Relaxed structures from a DFT study of O on B's site in free-standing monolayer h-BN

They can include metastable forms and reference structures, such as a clean host or a free molecule. Learned potentials proposed many of the starting structures, and made any amorphous part.

A slab (B80N81O, charge +2, net moment 1 μB), relaxed in r2SCAN+rVV10:
162
Lattice="22.4948 0 0 -11.2474 19.4811 0 0 0 16" pbc="T T F"
B 0 8.654 7.749
N -2.499 10.099 7.745
N 0 10.098 7.737
B -1.25 10.821 7.735
B 1.25 10.821 7.74
N -3.751 12.267 7.746
N -1.25 12.265 7.731
N 1.251 12.265 7.736
B -2.5 12.988 7.739
B 0 12.987 7.734
B 2.501 12.988 7.746
N -2.502 14.432 7.745
N 0 14.431 7.742
B 4.997 0.006 7.849
B 7.496 0.002 7.833
B 9.997 0 7.824
B 12.498 0 7.825
B 14.999 0.002 7.836
N 9.998 1.443 7.848
N 12.498 1.443 7.848
N 0 1.456 7.813
N -1.243 3.587 7.821
N 1.244 3.587 7.823
B 0 4.323 7.801
B 2.504 4.324 7.839
B 19.991 4.324 7.834
N -2.497 5.762 7.801
N 0 5.759 7.78
N 2.497 5.762 7.808
N 4.999 5.772 7.845
N 17.496 5.772 7.834
B -3.749 6.491 7.806
B -1.249 6.488 7.776
B 1.25 6.488 7.78
B 3.75 6.491 7.816
B 6.25 6.495 7.844
B 16.245 6.495 7.833
N -3.748 7.933 7.781
N -1.249 7.93 7.756
N 1.25 7.93 7.761
N 3.748 7.933 7.793
N 6.248 7.937 7.825
N 8.748 7.937 7.848
N 13.747 7.937 7.839
N 16.247 7.937 7.812
B -4.998 8.657 7.788
B -2.499 8.655 7.759
B 2.499 8.655 7.767
B 4.999 8.657 7.801
B 7.498 8.658 7.831
B 9.998 8.657 7.849
B 12.498 8.657 7.844
B 14.997 8.658 7.819
N -4.999 10.101 7.772
N 2.5 10.099 7.753
N 4.999 10.101 7.786
N 7.498 10.101 7.82
N 9.998 10.101 7.844
N 12.498 10.101 7.839
N 14.997 10.101 7.808
B -6.249 10.823 7.785
B -3.749 10.823 7.753
B 3.75 10.823 7.764
B 6.249 10.824 7.799
B 8.748 10.821 7.832
B 11.248 10.819 7.847
B 13.747 10.821 7.823
N -6.251 12.269 7.779
N 3.751 12.267 7.758
N 6.252 12.269 7.792
N 8.749 12.266 7.832
N 13.747 12.266 7.822
B -7.501 12.989 7.8
B -5.001 12.989 7.76
B 5.001 12.989 7.773
B 7.501 12.989 7.812
B 12.498 12.98 7.849
N -7.506 14.438 7.798
N -5.004 14.434 7.761
N 2.503 14.432 7.752
N 5.005 14.434 7.773
N 7.506 14.438 7.81
B -6.253 15.155 7.779
B -3.752 15.154 7.758
B -1.251 15.153 7.751
B 1.251 15.153 7.754
B 3.753 15.154 7.767
B 6.253 15.155 7.791
B 8.755 15.151 7.836
B 13.741 15.151 7.828
N -8.762 16.611 7.82
N -6.259 16.601 7.787
N -3.755 16.598 7.775
N -1.251 16.596 7.771
N 1.252 16.596 7.774
N 3.756 16.598 7.783
N 6.26 16.601 7.797
N 8.763 16.611 7.828
B -7.503 17.319 7.806
B -5.003 17.319 7.793
B -2.502 17.318 7.785
B 0 17.317 7.784
B 2.502 17.318 7.79
B 5.004 17.319 7.801
B 7.503 17.319 7.815
N -9.986 18.753 7.817
N -7.519 18.765 7.831
N -5.009 18.762 7.822
N -2.503 18.76 7.813
N 0 18.76 7.81
N 2.504 18.76 7.817
N 5.009 18.762 7.828
N 7.52 18.765 7.837
N 9.987 18.753 7.823
B 2.509 0.032 7.89
B 17.499 0.006 7.853
B 19.987 0.032 7.893
N 5 1.445 7.894
N 7.498 1.443 7.859
N 14.997 1.443 7.859
N 17.495 1.445 7.894
B 1.282 2.156 7.886
B 3.768 2.175 7.925
B 6.255 2.168 7.88
B 8.75 2.165 7.86
B 11.248 2.164 7.855
B 13.745 2.165 7.859
B 16.24 2.168 7.878
B 18.727 2.176 7.923
B 21.213 2.157 7.885
N 3.751 3.608 7.888
N 6.25 3.608 7.883
N 8.749 3.608 7.871
N 11.248 3.607 7.866
N 13.747 3.608 7.868
N 16.245 3.608 7.878
N 18.744 3.608 7.882
B 5.005 4.333 7.873
B 7.501 4.331 7.873
B 9.999 4.329 7.869
B 12.497 4.329 7.866
B 14.994 4.331 7.867
B 17.49 4.333 7.865
N 7.499 5.773 7.862
N 9.998 5.772 7.867
N 12.497 5.772 7.863
N 14.997 5.773 7.853
B 8.749 6.494 7.859
B 11.248 6.494 7.862
B 13.747 6.494 7.852
N 11.248 7.937 7.854
N 11.248 12.264 7.855
B 9.998 12.98 7.854
N 9.999 14.428 7.873
N 12.497 14.428 7.868
B 11.248 15.13 7.906
B 10.022 17.292 7.886
B 12.474 17.292 7.881
N 2.509 1.448 7.968
N 19.986 1.449 7.967
N 11.248 16.583 7.955
O 0.001 0 8.269

A slab (B80N81O, charge +1), relaxed in r2SCAN+rVV10:
162
Lattice="22.4948 0 0 -11.2474 19.4811 0 0 0 16" pbc="T T F"
B 4.999 0.006 7.817
B 7.498 0.002 7.787
B 9.998 0.001 7.766
B 12.497 0.001 7.764
B 14.997 0.002 7.782
B 17.496 0.006 7.812
N 7.498 1.444 7.798
N 9.998 1.443 7.77
N 12.498 1.443 7.767
N 14.997 1.444 7.79
N 17.495 1.445 7.845
N 0 1.455 7.789
B 6.257 2.169 7.827
B 8.751 2.166 7.786
B 11.248 2.166 7.769
B 13.744 2.166 7.779
B 16.238 2.169 7.817
N -1.243 3.586 7.805
N 1.244 3.587 7.811
N 6.25 3.608 7.829
N 8.749 3.608 7.791
N 11.248 3.608 7.774
N 13.746 3.608 7.783
N 16.245 3.608 7.816
N 18.744 3.607 7.847
B 0 4.325 7.795
B 2.505 4.325 7.826
B 5.007 4.334 7.836
B 7.503 4.332 7.809
B 9.999 4.33 7.784
B 12.496 4.33 7.779
B 14.992 4.332 7.796
B 17.488 4.334 7.822
B 19.99 4.325 7.815
N -2.497 5.761 7.795
N 0 5.759 7.788
N 2.497 5.761 7.807
N 5 5.771 7.819
N 7.499 5.772 7.807
N 9.998 5.772 7.79
N 12.497 5.772 7.785
N 14.996 5.772 7.793
N 17.496 5.771 7.802
B -1.25 6.49 7.786
B 1.25 6.49 7.793
B 3.751 6.492 7.81
B 6.252 6.495 7.811
B 8.75 6.494 7.801
B 11.248 6.494 7.791
B 13.745 6.494 7.79
B 16.243 6.495 7.795
B 18.744 6.492 7.795
N -3.748 7.932 7.786
N -1.249 7.929 7.78
N 1.249 7.929 7.788
N 3.748 7.932 7.802
N 6.249 7.936 7.808
N 8.748 7.937 7.807
N 11.248 7.936 7.801
N 13.747 7.937 7.795
N 16.246 7.936 7.791
B -5 8.657 7.787
B -2.5 8.656 7.78
B 0 8.656 7.781
B 2.5 8.656 7.793
B 5 8.657 7.804
B 7.499 8.658 7.81
B 9.998 8.656 7.81
B 12.497 8.656 7.803
B 14.996 8.658 7.795
N -5 10.101 7.785
N -2.5 10.098 7.776
N 0 10.097 7.778
N 2.5 10.098 7.788
N 5 10.101 7.801
N 7.499 10.101 7.814
N 9.998 10.101 7.822
N 12.497 10.101 7.815
N 14.996 10.101 7.799
B -6.249 10.822 7.792
B -3.75 10.822 7.778
B -1.25 10.822 7.774
B 1.25 10.822 7.78
B 3.75 10.822 7.792
B 6.25 10.822 7.808
B 8.748 10.819 7.823
B 11.248 10.817 7.829
B 13.747 10.819 7.811
N -6.252 12.269 7.792
N -3.752 12.267 7.775
N -1.251 12.265 7.77
N 1.251 12.265 7.775
N 3.752 12.267 7.787
N 6.252 12.269 7.806
N 8.749 12.266 7.832
N 11.248 12.264 7.849
N 13.746 12.266 7.821
B -5.001 12.988 7.78
B -2.5 12.987 7.769
B 0 12.987 7.768
B 2.501 12.987 7.776
B 5.001 12.988 7.792
B 7.501 12.987 7.818
B 12.498 12.978 7.847
B 14.994 12.987 7.807
N -7.506 14.438 7.804
N -5.005 14.434 7.775
N -2.503 14.432 7.764
N 0 14.431 7.762
N 2.503 14.432 7.769
N 5.005 14.434 7.784
N 7.506 14.438 7.814
B 8.754 15.149 7.834
B 13.741 15.149 7.828
B -6.252 15.153 7.785
B -3.751 15.153 7.767
B -1.25 15.152 7.76
B 1.251 15.152 7.762
B 3.751 15.153 7.773
B 6.252 15.153 7.793
N -8.763 16.611 7.813
N -6.26 16.601 7.781
N -3.756 16.598 7.767
N -1.252 16.597 7.758
N 1.252 16.597 7.759
N 3.756 16.598 7.769
N 6.26 16.601 7.785
N 8.763 16.61 7.816
B -7.502 17.318 7.794
B -5.002 17.318 7.777
B -2.501 17.318 7.764
B 0 17.317 7.758
B 2.501 17.318 7.764
B 5.002 17.318 7.779
B 7.502 17.318 7.796
N -9.986 18.753 7.791
N -7.519 18.764 7.808
N -5.009 18.763 7.791
N -2.504 18.761 7.77
N 0 18.76 7.759
N 2.504 18.761 7.767
N 5.009 18.763 7.788
N 7.519 18.764 7.806
N 9.986 18.752 7.791
B 2.51 0.032 7.865
B 19.985 0.032 7.862
N 2.509 1.448 7.942
N 5 1.445 7.854
N 19.986 1.448 7.936
B 1.283 2.157 7.865
B 3.77 2.176 7.893
B 18.725 2.176 7.883
B 21.212 2.157 7.861
N 3.752 3.607 7.86
B 9.997 12.978 7.852
N 9.999 14.429 7.873
N 12.496 14.429 7.869
B 11.248 15.128 7.905
N 11.248 16.584 7.949
B 10.021 17.291 7.871
B 12.474 17.292 7.869
O 0 0.001 8.242

A slab (B80N81O, net moment 1 μB), relaxed in r2SCAN+rVV10:
162
Lattice="22.4948 0 0 -11.2474 19.4811 0 0 0 16" pbc="T T F"
N -0.002 1.644 7.297
B -1.242 2.205 7.678
B 1.24 2.205 7.669
N -1.255 3.652 7.718
N 1.255 3.653 7.71
B 0 4.366 7.719
B -2.5 4.354 7.837
B 2.5 4.354 7.824
N 0 5.803 7.795
B 1.251 6.517 7.85
N 2.446 1.448 7.939
N 3.735 3.61 7.898
N 18.76 3.61 7.918
B 4.987 4.327 7.95
N -2.501 5.794 7.872
N 2.501 5.794 7.862
B -3.75 6.505 7.941
B -1.251 6.516 7.854
B 3.75 6.505 7.931
N -1.251 7.956 7.91
N 1.251 7.956 7.908
B 0 8.676 7.929
B 4.953 -0.002 8.027
B 7.475 -0.002 8.032
B 9.99 -0.001 8.042
N 4.964 1.441 8.009
N 7.478 1.44 8.023
N 9.991 1.44 8.037
N 12.504 1.44 8.048
N 15.017 1.44 8.048
N 17.531 1.442 8.036
N 20.049 1.448 7.956
B 3.712 2.165 7.954
B 6.224 2.159 8.008
B 8.736 2.158 8.03
B 11.248 2.158 8.044
B 13.759 2.158 8.047
B 16.271 2.159 8.034
B 18.783 2.165 7.976
N 6.235 3.603 7.994
N 8.74 3.6 8.032
N 11.248 3.6 8.05
N 13.755 3.6 8.048
N 16.26 3.603 8.017
B 7.489 4.321 8.018
B 9.994 4.319 8.049
B 15.006 4.321 8.036
B 17.508 4.327 7.97
N 4.994 5.772 7.958
N 7.493 5.765 8.03
N 15.002 5.765 8.044
N 17.502 5.772 7.974
B 6.244 6.49 8.01
B 16.251 6.489 8.023
N -3.75 7.947 7.975
N 3.75 7.947 7.97
N 6.246 7.933 8.041
N 16.249 7.933 8.047
B -4.999 8.662 8.027
B -2.501 8.672 7.961
B 2.501 8.672 7.96
B 5 8.662 8.025
N -2.501 10.113 8.001
N 0 10.117 7.978
N 2.501 10.113 8.005
B -3.751 10.83 8.041
B -1.251 10.836 8.003
B 1.251 10.836 8.006
B 3.751 10.83 8.049
N -1.251 12.278 8.032
N 1.251 12.278 8.038
B 0 12.998 8.042
B -2.51 17.32 8.049
N -5.032 18.762 8.036
N -2.515 18.762 8.04
B 2.425 0.014 8.067
B 12.505 -0.001 8.052
B 15.021 -0.001 8.058
B 17.542 -0.002 8.055
B 20.071 0.014 8.084
B 12.501 4.319 8.057
N 9.996 5.762 8.068
N 12.499 5.762 8.074
B 8.745 6.483 8.065
B 11.247 6.481 8.088
B 13.75 6.483 8.074
N 8.746 7.926 8.097
N 11.247 7.923 8.122
N 13.749 7.926 8.102
B 7.497 8.65 8.09
B 9.997 8.644 8.133
B 12.498 8.644 8.134
B 14.998 8.65 8.092
N -4.999 10.104 8.057
N 4.999 10.104 8.063
N 7.497 10.092 8.129
N 14.998 10.092 8.124
B 6.249 10.819 8.113
B 16.246 10.819 8.103
N -6.25 12.262 8.123
N -3.752 12.273 8.062
N 3.752 12.273 8.077
N 6.25 12.262 8.141
B -5.003 12.99 8.094
B -2.503 12.996 8.051
B 2.503 12.996 8.064
B 5.003 12.99 8.114
N -5.007 14.434 8.093
N -2.505 14.439 8.059
N 0 14.441 8.056
N 2.505 14.439 8.076
N 5.007 14.434 8.119
B -6.259 15.152 8.119
B -3.757 15.158 8.069
B -1.253 15.16 8.056
B 1.253 15.16 8.065
B 3.758 15.158 8.094
B 6.259 15.152 8.147
N -6.269 16.597 8.094
N -3.763 16.601 8.058
N -1.254 16.602 8.054
N 1.255 16.602 8.065
N 3.763 16.601 8.085
N 6.269 16.598 8.125
B -7.524 17.315 8.112
B -5.019 17.319 8.06
B 0 17.321 8.056
B 2.51 17.32 8.07
B 5.019 17.319 8.09
B 7.524 17.315 8.139
N -7.559 18.76 8.055
N 0 18.762 8.05
N 2.515 18.762 8.061
N 5.033 18.762 8.066
N 7.559 18.76 8.08
N 9.997 10.086 8.178
N 12.498 10.086 8.176
B 8.747 10.808 8.176
B 11.248 10.803 8.206
B 13.748 10.808 8.17
N 8.747 12.25 8.214
N 13.749 12.25 8.202
B 7.5 12.977 8.186
B 14.995 12.977 8.168
N -7.502 14.421 8.17
N 7.503 14.42 8.194
B 8.753 15.131 8.24
B 13.742 15.131 8.222
N -8.76 16.575 8.19
N 8.76 16.575 8.211
N -10.029 18.692 8.237
N 10.03 18.692 8.247
N 11.248 12.244 8.257
B 9.997 12.963 8.262
B 12.498 12.963 8.255
N 9.997 14.403 8.305
N 12.499 14.403 8.296
B 10.015 17.263 8.312
B 12.481 17.264 8.302
B 11.248 15.111 8.354
N 11.249 16.546 8.426
O 11.25 19.325 8.703

A slab (B80N81O, charge +1), relaxed in HSE06:
162
Lattice="22.4557 0 0 -11.2278 19.4472 0 0 0 16" pbc="T T F"
B 4.986 0.006 7.823
B 7.483 0.002 7.802
B 9.98 0.001 7.794
B 12.476 0.001 7.793
B 14.973 0.002 7.799
B 17.469 0.005 7.818
N 0 1.433 7.808
N 7.484 1.441 7.818
N 9.98 1.441 7.806
N 12.476 1.441 7.804
N 14.972 1.441 7.812
N 17.466 1.442 7.848
B 6.245 2.164 7.84
B 8.735 2.162 7.818
B 11.228 2.162 7.811
B 13.72 2.162 7.812
B 16.211 2.164 7.831
N -1.24 3.576 7.815
N 1.24 3.576 7.82
N 6.238 3.601 7.847
N 8.733 3.601 7.83
N 11.228 3.601 7.823
N 13.723 3.601 7.823
N 16.218 3.601 7.835
B 0 4.315 7.806
B 2.498 4.316 7.835
B 7.489 4.324 7.839
B 9.982 4.322 7.831
B 12.474 4.323 7.826
B 14.966 4.324 7.828
B 17.458 4.326 7.836
B 19.957 4.316 7.825
N -2.492 5.75 7.809
N 0 5.747 7.8
N 2.492 5.75 7.821
N 4.99 5.761 7.839
N 7.485 5.762 7.842
N 9.98 5.762 7.84
N 12.475 5.762 7.835
N 14.97 5.762 7.829
N 17.466 5.761 7.822
B -1.248 6.478 7.8
B 1.248 6.478 7.807
B 3.743 6.48 7.829
B 6.24 6.484 7.84
B 8.734 6.483 7.844
B 11.228 6.482 7.842
B 13.721 6.483 7.834
B 16.215 6.484 7.824
B 18.712 6.48 7.813
N -3.742 7.918 7.808
N -1.247 7.915 7.797
N 1.247 7.915 7.804
N 3.742 7.918 7.824
N 6.238 7.922 7.84
N 13.723 7.923 7.841
N 16.218 7.922 7.823
B -4.991 8.642 7.814
B -2.495 8.641 7.8
B 0 8.64 7.798
B 2.495 8.641 7.812
B 4.991 8.642 7.832
B 7.486 8.643 7.849
B 14.97 8.643 7.834
N -4.991 10.083 7.813
N -2.496 10.081 7.797
N 0 10.08 7.794
N 2.496 10.081 7.808
N 4.991 10.083 7.829
N 14.97 10.084 7.84
B -6.239 10.804 7.826
B -3.743 10.803 7.802
B -1.248 10.803 7.792
B 1.248 10.803 7.797
B 3.743 10.804 7.815
B 6.239 10.804 7.84
N -6.242 12.248 7.826
N -3.746 12.246 7.797
N -1.249 12.244 7.786
N 1.249 12.244 7.79
N 3.746 12.246 7.807
N 6.242 12.248 7.837
B -4.992 12.966 7.806
B -2.496 12.965 7.787
B 0 12.965 7.784
B 2.496 12.965 7.794
B 4.992 12.966 7.816
B 14.968 12.965 7.845
N -7.494 14.414 7.837
N -4.997 14.41 7.797
N -2.499 14.407 7.781
N 0 14.406 7.778
N 2.499 14.407 7.785
N 4.997 14.41 7.803
N 7.495 14.414 7.842
B -6.242 15.128 7.809
B -3.746 15.127 7.785
B -1.248 15.126 7.777
B 1.249 15.126 7.779
B 3.746 15.127 7.789
B 6.242 15.128 7.813
N -8.751 16.585 7.838
N -6.251 16.574 7.797
N -3.75 16.57 7.782
N -1.25 16.568 7.777
N 1.25 16.568 7.778
N 3.75 16.57 7.783
N 6.251 16.573 7.798
N 8.751 16.585 7.838
B -7.491 17.289 7.81
B -4.994 17.289 7.79
B -2.497 17.288 7.781
B 0 17.287 7.779
B 2.497 17.288 7.782
B 4.995 17.289 7.79
B 7.491 17.289 7.81
N -9.987 18.73 7.809
N -7.511 18.733 7.815
N -5.003 18.73 7.8
N -2.5 18.728 7.79
N 0 18.728 7.787
N 2.5 18.728 7.789
N 5.003 18.73 7.797
N 7.511 18.733 7.811
N 9.987 18.73 7.809
B 2.499 0.031 7.868
B 19.956 0.032 7.864
N 2.503 1.445 7.937
N 4.99 1.442 7.857
N 19.952 1.445 7.93
B 1.277 2.149 7.87
B 21.178 2.149 7.866
B 3.762 2.172 7.892
B 18.694 2.172 7.883
N 3.744 3.6 7.866
N 18.712 3.6 7.853
B 4.997 4.326 7.851
N 8.733 7.923 7.851
N 11.228 7.923 7.853
B 9.981 8.641 7.859
B 12.475 8.642 7.854
N 7.486 10.084 7.853
N 9.98 10.083 7.872
N 12.475 10.083 7.867
B 8.733 10.801 7.868
B 11.228 10.799 7.881
B 13.723 10.801 7.859
N 8.734 12.245 7.875
N 11.228 12.244 7.899
N 13.722 12.245 7.868
B 7.488 12.965 7.853
B 9.98 12.956 7.897
B 12.476 12.956 7.894
N 9.982 14.405 7.911
N 12.474 14.405 7.909
B 8.74 15.126 7.864
B 11.228 15.104 7.939
B 13.716 15.126 7.862
B 10.005 17.267 7.889
B 12.45 17.266 7.889
N 11.228 16.558 7.971
O 0 0.001 8.223

A slab (B80N81O, net moment 1 μB), relaxed in HSE06:
162
Lattice="22.4557 0 0 -11.2278 19.4472 0 0 0 16" pbc="T T F"
N -0.001 1.655 7.286
B -1.242 2.205 7.682
B 1.241 2.205 7.679
N -1.253 3.648 7.731
N 1.253 3.648 7.728
B 0 4.36 7.735
B -2.496 4.348 7.85
B 2.496 4.348 7.847
N 0 5.794 7.813
N 3.727 3.603 7.924
N 18.728 3.603 7.929
N -2.496 5.785 7.887
N 2.496 5.785 7.887
B -1.249 6.507 7.87
B 1.249 6.507 7.871
N -1.249 7.944 7.927
N 1.248 7.944 7.929
B 0 8.662 7.948
N 2.438 1.445 7.956
N 4.952 1.439 8.039
N 17.503 1.439 8.048
N 20.018 1.445 7.962
B 3.703 2.16 7.978
B 6.211 2.155 8.039
B 16.245 2.155 8.047
B 18.753 2.16 7.985
N 6.223 3.596 8.024
N 16.233 3.596 8.029
B 4.978 4.319 7.978
B 7.475 4.313 8.049
B 17.478 4.319 7.982
N 4.984 5.762 7.987
N 17.471 5.762 7.987
B -3.743 6.495 7.955
B 3.743 6.495 7.957
B 6.233 6.478 8.039
B 16.223 6.478 8.037
N -3.743 7.934 7.99
N 3.743 7.934 7.995
B -4.991 8.647 8.044
B -2.497 8.658 7.978
B 2.497 8.658 7.982
N -2.497 10.097 8.019
N 0 10.1 7.997
N 2.497 10.097 8.026
B -1.249 10.818 8.023
B 1.249 10.818 8.027
B 2.413 0.011 8.093
B 7.46 -0.002 8.065
B 9.972 -0.001 8.071
B 12.483 -0.001 8.075
B 14.996 -0.002 8.075
B 20.043 0.011 8.1
N 7.464 1.438 8.056
N 9.973 1.438 8.067
N 12.482 1.438 8.07
N 14.992 1.438 8.064
B 8.72 2.154 8.061
B 11.228 2.154 8.07
B 13.736 2.154 8.066
N 8.724 3.594 8.063
N 11.228 3.593 8.076
N 13.731 3.594 8.067
B 9.976 4.311 8.078
B 12.479 4.311 8.079
B 14.981 4.313 8.052
N 7.479 5.754 8.06
N 9.978 5.751 8.096
N 12.478 5.751 8.096
N 14.976 5.754 8.06
B 8.729 6.471 8.094
B 11.228 6.469 8.113
B 13.727 6.471 8.093
N 6.235 7.919 8.069
N 8.73 7.911 8.125
N 11.228 7.909 8.146
N 13.725 7.911 8.122
N 16.22 7.919 8.064
B 4.991 8.647 8.051
B 7.483 8.634 8.117
B 14.972 8.634 8.111
N -4.991 10.087 8.076
N 4.991 10.087 8.087
N 14.972 10.075 8.145
B -3.745 10.812 8.061
B 3.745 10.812 8.071
B 6.239 10.801 8.136
B 16.217 10.801 8.125
N -6.239 12.241 8.149
N -3.746 12.252 8.086
N -1.249 12.257 8.054
N 1.249 12.257 8.06
N 3.746 12.252 8.099
B -4.995 12.968 8.121
B -2.499 12.975 8.076
B 0 12.977 8.064
B 2.498 12.975 8.086
B 4.995 12.968 8.136
N -4.999 14.41 8.125
N -2.501 14.415 8.087
N 0 14.416 8.08
N 2.501 14.415 8.098
N 4.999 14.41 8.141
B -3.752 15.132 8.101
B -1.251 15.134 8.083
B 1.251 15.134 8.088
B 3.751 15.132 8.115
N -6.259 16.569 8.131
N -3.757 16.573 8.092
N -1.253 16.574 8.082
N 1.253 16.574 8.088
N 3.757 16.573 8.106
N 6.259 16.569 8.146
B -7.513 17.285 8.148
B -5.011 17.29 8.095
B -2.506 17.291 8.081
B 0 17.291 8.082
B 2.506 17.291 8.091
B 5.011 17.29 8.11
N -7.55 18.728 8.088
N -5.026 18.73 8.07
N -2.511 18.73 8.072
N 0 18.73 8.076
N 2.511 18.73 8.081
N 5.026 18.73 8.083
N 7.55 18.728 8.099
B -6.287 19.445 8.06
B 6.287 19.445 8.071
B 9.979 8.628 8.159
B 12.476 8.628 8.157
N 7.483 10.074 8.153
N 9.979 10.068 8.201
N 12.477 10.068 8.198
B 8.732 10.789 8.199
B 11.228 10.784 8.229
B 13.724 10.789 8.192
N 6.239 12.241 8.163
N 8.731 12.228 8.236
N 13.724 12.228 8.228
B 7.487 12.955 8.209
B 14.968 12.955 8.196
N -7.49 14.396 8.203
N 7.49 14.396 8.216
B -6.249 15.127 8.153
B 6.249 15.127 8.168
N -8.746 16.546 8.226
N 8.746 16.546 8.236
B 7.513 17.286 8.16
N 11.228 12.222 8.28
B 9.979 12.94 8.285
B 12.476 12.94 8.281
N 9.979 14.377 8.33
N 12.477 14.377 8.325
B 8.738 15.105 8.265
B 13.718 15.105 8.255
B 9.998 17.235 8.337
B 12.458 17.235 8.332
N -10.024 18.662 8.267
N 10.024 18.662 8.272
B 11.228 15.084 8.38
N 11.228 16.515 8.452
O 11.229 19.285 8.714

A slab (B80N81O, charge -1), relaxed in r2SCAN+rVV10:
162
Lattice="22.4948 0 0 -11.2474 19.4811 0 0 0 16" pbc="T T F"
N 0.001 1.533 7.073
B -1.158 2.173 7.455
B 1.158 2.173 7.456
N -1.243 3.647 7.634
N 1.244 3.647 7.637
B -2.474 4.338 7.737
B 2.475 4.338 7.741
B 0 4.357 7.65
N 0 5.81 7.731
N 2.43 1.446 7.786
N 20.065 1.446 7.784
B 3.682 2.153 7.826
B 18.813 2.153 7.823
N 3.728 3.607 7.782
N 18.767 3.606 7.777
B 4.971 4.319 7.846
B 17.524 4.319 7.84
N -2.496 5.794 7.787
N 2.496 5.794 7.792
B -3.74 6.499 7.843
B -1.247 6.514 7.781
B 1.247 6.514 7.784
B 3.74 6.499 7.85
N -1.25 7.962 7.835
N 1.25 7.962 7.837
N 4.955 1.439 7.912
N 7.473 1.439 7.934
N 9.99 1.439 7.944
N 12.505 1.439 7.943
N 15.022 1.439 7.933
N 17.541 1.439 7.909
B 6.209 2.155 7.912
B 8.729 2.155 7.939
B 11.248 2.156 7.947
B 13.766 2.155 7.937
B 16.286 2.155 7.909
N 6.229 3.6 7.893
N 8.737 3.599 7.943
N 13.758 3.599 7.939
N 16.266 3.6 7.888
B 7.48 4.317 7.926
B 15.015 4.317 7.921
N 4.989 5.771 7.869
N 7.49 5.763 7.943
N 15.005 5.763 7.937
N 17.506 5.771 7.861
B 6.236 6.485 7.925
B 16.259 6.485 7.917
N -3.748 7.948 7.882
N 3.748 7.948 7.89
B -4.995 8.66 7.935
B -2.499 8.672 7.877
B 0 8.677 7.853
B 2.499 8.672 7.882
B 4.995 8.66 7.944
N -2.501 10.118 7.915
N 0 10.123 7.894
N 2.501 10.118 7.92
B -1.251 10.838 7.916
B 1.251 10.838 7.919
N -1.251 12.282 7.94
N 1.252 12.282 7.943
B 0 13.001 7.946
B -3.782 19.479 7.949
B -1.26 19.479 7.949
B 1.26 19.479 7.949
B 3.783 19.479 7.949
B 2.387 0.036 8.03
B 4.934 -0.001 7.956
B 17.561 -0.001 7.956
B 20.108 0.036 8.03
N 11.248 3.598 7.956
B 9.991 4.316 7.961
B 12.504 4.316 7.959
N 9.994 5.76 7.985
N 12.501 5.76 7.983
B 8.74 6.48 7.985
B 11.248 6.479 8.006
B 13.755 6.48 7.98
N 6.244 7.932 7.961
N 8.744 7.924 8.025
N 11.248 7.922 8.05
N 13.751 7.925 8.019
N 16.251 7.932 7.952
B 7.493 8.648 8.016
B 15.002 8.648 8.008
N -4.999 10.106 7.972
N 4.999 10.105 7.981
B -6.248 10.821 8.029
B -3.751 10.832 7.956
B 3.751 10.832 7.963
B 6.248 10.821 8.038
N -3.753 12.276 7.981
N 3.753 12.276 7.987
B -5.005 12.994 8.025
B -2.504 13 7.965
B 2.504 13 7.969
B 5.005 12.994 8.032
N -5.009 14.437 8.033
N -2.506 14.442 7.975
N 0 14.444 7.957
N 2.506 14.442 7.978
N 5.009 14.437 8.038
B -3.761 15.161 7.998
B -1.254 15.163 7.964
B 1.254 15.163 7.965
B 3.761 15.161 8.002
N -3.766 16.603 7.988
N -1.255 16.604 7.962
N 1.256 16.604 7.964
N 3.766 16.603 7.99
B -5.026 17.323 8.001
B -2.513 17.322 7.967
B 0 17.322 7.958
B 2.514 17.322 7.968
B 5.027 17.323 8.003
N -7.575 18.763 8.018
N -5.039 18.762 7.965
N -2.518 18.763 7.955
N 0 18.763 7.952
N 2.518 18.763 7.955
N 5.04 18.762 7.966
N 7.575 18.763 8.018
B 9.996 8.643 8.067
B 12.5 8.643 8.064
N 7.496 10.092 8.06
N 9.996 10.085 8.122
N 12.499 10.085 8.119
N 14.999 10.092 8.052
B 8.746 10.81 8.118
B 13.749 10.81 8.113
N -6.25 12.264 8.061
N 6.25 12.264 8.068
B 7.501 12.981 8.13
B 14.994 12.981 8.124
N -7.504 14.422 8.14
N 7.504 14.422 8.145
B -6.264 15.159 8.077
B 6.264 15.159 8.082
N -6.274 16.601 8.057
N 6.274 16.601 8.059
B -7.535 17.326 8.094
B 7.536 17.326 8.096
B 11.248 10.805 8.159
N 11.248 12.244 8.228
N 8.747 12.25 8.167
N 13.748 12.25 8.162
B 9.997 12.968 8.236
B 12.498 12.968 8.234
B 8.756 15.139 8.221
B 13.739 15.139 8.218
N -8.763 16.576 8.202
N 8.763 16.576 8.204
N 9.997 14.404 8.302
N 12.498 14.404 8.301
B 11.248 15.123 8.378
B 10.013 17.28 8.371
B 12.483 17.28 8.371
N -10.034 18.702 8.358
N 10.034 18.702 8.358
N 11.248 16.548 8.498
O 11.248 19.247 8.927
